Relaxed structures: Fm-3m MgO(100) on I4/mcm KN3(001)

4 cells of MgO(100) on 1 of KN3(001), with [01-1] along [010]; the film is strained by +2.4% and +2.4% in the plane and −1.0% along its normal. The learned potential PET-MAD placed the film on the substrate, for up to three pairs of terminations. DFT then relaxed up to 6 Å on each side of the interface, with the rest of the substrate held and the rest of the film rigid, and the same atoms of each slab alone.

The interface (12 K, 36 Mg, 36 N and 36 O atoms), relaxed in r2SCAN+rVV10:
120
Lattice="6.0584 0 0 0 6.0584 0 0 0 53.76" pbc="T T F"
N 5.23 3.86 7.245
N 0.84 2.202 7.259
N 0.008 3.033 7.25
K 6.056 0.003 8.671
K 3.036 3.035 8.674
N 5.229 2.196 10.386
N 6.057 3.029 10.382
N 0.827 3.861 10.382
N 3.033 0.002 10.475
N 2.201 0.833 10.471
N 3.862 5.228 10.465
K 0 0.005 12.187
K 3.028 3.033 12.189
N 3.029 0 13.931
N 3.865 0.836 13.931
N 0.836 2.193 13.931
N 0 3.029 13.931
N 5.223 3.865 13.931
N 2.193 5.223 13.931
K 0 0 15.658
K 3.029 3.029 15.658
N 3.029 0 17.385
N 2.193 0.836 17.385
N 5.223 2.193 17.385
N 0 3.029 17.385
N 0.836 3.865 17.385
N 3.865 5.223 17.385
K 0 0 19.111
K 3.029 3.029 19.111
N 3.029 0 20.838
N 3.865 0.836 20.838
N 0.836 2.193 20.838
N 0 3.029 20.838
N 5.223 3.865 20.838
N 2.193 5.223 20.838
K 0.001 0 22.565
K 3.029 3.029 22.565
N 3.031 0 24.301
N 2.2 0.832 24.303
N 5.226 2.196 24.289
N 0 3.028 24.286
N 0.832 3.86 24.29
N 3.862 5.227 24.303
K 3.028 3.03 26.056
K 0.003 6.055 26.056
N 3.046 0.015 27.349
N 2.216 5.243 27.349
N 3.877 0.845 27.379
Mg 4.519 1.487 29.893
O 3.025 3.023 29.886
O 6.055 3.023 29.87
Mg 1.532 4.558 29.902
O 6.056 6.051 29.886
Mg 1.51 1.509 29.99
Mg 4.542 4.536 29.99
O 3.025 6.051 30.009
O 1.502 1.516 32.021
O 4.548 1.515 32.004
Mg 3.026 3.022 32.001
Mg 6.054 3.022 31.999
O 1.504 4.529 32.006
O 4.549 4.528 32.021
Mg 3.026 6.052 32.022
Mg 6.054 6.052 32.001
Mg 1.508 1.511 34.087
Mg 4.543 1.511 34.08
O 3.026 3.022 34.083
O 6.055 3.022 34.088
Mg 1.508 4.534 34.08
Mg 4.543 4.534 34.087
O 3.026 6.052 34.084
O 6.055 6.052 34.083
O 1.511 1.508 36.157
O 4.54 1.508 36.157
Mg 3.026 3.022 36.157
Mg 6.055 3.022 36.157
O 1.511 4.537 36.157
O 4.54 4.537 36.157
Mg 3.026 6.052 36.157
Mg 6.055 6.052 36.157
Mg 1.511 1.508 38.228
Mg 4.54 1.508 38.228
O 3.026 3.022 38.228
O 6.055 3.022 38.228
Mg 1.511 4.537 38.228
Mg 4.54 4.537 38.228
O 3.026 6.052 38.228
O 6.055 6.052 38.228
O 1.511 1.508 40.299
O 4.54 1.508 40.299
Mg 3.026 3.022 40.299
Mg 6.055 3.022 40.299
O 1.511 4.537 40.299
O 4.54 4.537 40.299
Mg 3.026 6.052 40.299
Mg 6.055 6.052 40.299
Mg 1.508 1.507 42.372
Mg 4.537 1.507 42.372
O 3.024 3.022 42.357
O 6.053 3.022 42.357
Mg 1.508 4.537 42.372
Mg 4.537 4.537 42.372
O 3.024 6.051 42.357
O 6.053 6.051 42.357
O 1.508 1.507 44.425
O 4.537 1.507 44.425
Mg 3.024 3.023 44.443
Mg 6.053 3.023 44.443
O 1.508 4.536 44.425
O 4.537 4.536 44.425
Mg 3.024 6.052 44.443
Mg 6.053 6.052 44.443
Mg 1.509 1.508 46.506
Mg 4.538 1.508 46.506
O 3.024 3.022 46.528
O 6.053 3.022 46.528
Mg 1.509 4.537 46.506
Mg 4.538 4.537 46.506
O 3.024 6.051 46.528
O 6.053 6.051 46.528

The strained slab of Fm-3m MgO(100) alone (36 Mg and 36 O atoms), relaxed in r2SCAN+rVV10:
72
Lattice="6.0584 0 0 0 6.0584 0 0 0 30.24" pbc="T T F"
Mg 1.514 1.509 6.849
Mg 4.543 1.509 6.849
O -0.001 3.024 6.805
O 3.029 3.024 6.805
Mg 1.514 4.539 6.849
Mg 4.543 4.538 6.849
O 3.029 6.053 6.805
O 6.058 6.053 6.805
O 1.514 1.509 8.907
O 4.543 1.509 8.907
Mg 3.029 3.024 8.899
Mg 6.058 3.024 8.899
O 1.514 4.538 8.907
O 4.543 4.538 8.907
Mg 3.028 6.053 8.899
Mg 6.058 6.053 8.899
Mg 1.514 1.509 10.977
Mg 4.543 1.509 10.977
O -0.001 3.024 10.976
O 3.029 3.024 10.976
Mg 1.514 4.538 10.977
Mg 4.543 4.538 10.977
O 3.029 6.053 10.976
O 6.058 6.053 10.976
O 1.514 1.509 13.049
O 4.543 1.509 13.049
Mg -0.001 3.024 13.049
Mg 3.029 3.024 13.049
O 1.514 4.538 13.049
O 4.543 4.538 13.049
Mg -0.001 6.053 13.049
Mg 3.029 6.053 13.049
Mg 1.514 1.509 15.12
Mg 4.543 1.509 15.12
O -0.001 3.024 15.12
O 3.029 3.024 15.12
Mg 1.514 4.538 15.12
Mg 4.543 4.538 15.12
O -0.001 6.053 15.12
O 3.029 6.053 15.12
O 1.514 1.509 17.191
O 4.543 1.509 17.191
Mg -0.001 3.024 17.191
Mg 3.029 3.024 17.191
O 1.514 4.538 17.191
O 4.543 4.538 17.191
Mg -0.001 6.053 17.191
Mg 3.029 6.053 17.191
O 3.027 3.023 19.249
O 6.056 3.023 19.249
O 3.027 6.052 19.249
O 6.056 6.052 19.249
Mg 1.511 1.509 19.264
Mg 4.54 1.509 19.264
Mg 1.511 4.538 19.264
Mg 4.54 4.538 19.264
O 1.511 1.508 21.318
O 4.54 1.508 21.318
Mg 3.027 3.024 21.336
Mg 6.056 3.024 21.336
O 1.511 4.537 21.318
O 4.54 4.537 21.318
Mg 3.027 6.053 21.336
Mg 6.056 6.053 21.336
Mg 1.512 1.509 23.398
Mg 4.541 1.509 23.398
O 3.027 3.023 23.42
O 6.056 3.023 23.42
Mg 1.512 4.538 23.398
Mg 4.541 4.538 23.398
O 3.027 6.053 23.42
O 6.056 6.053 23.42
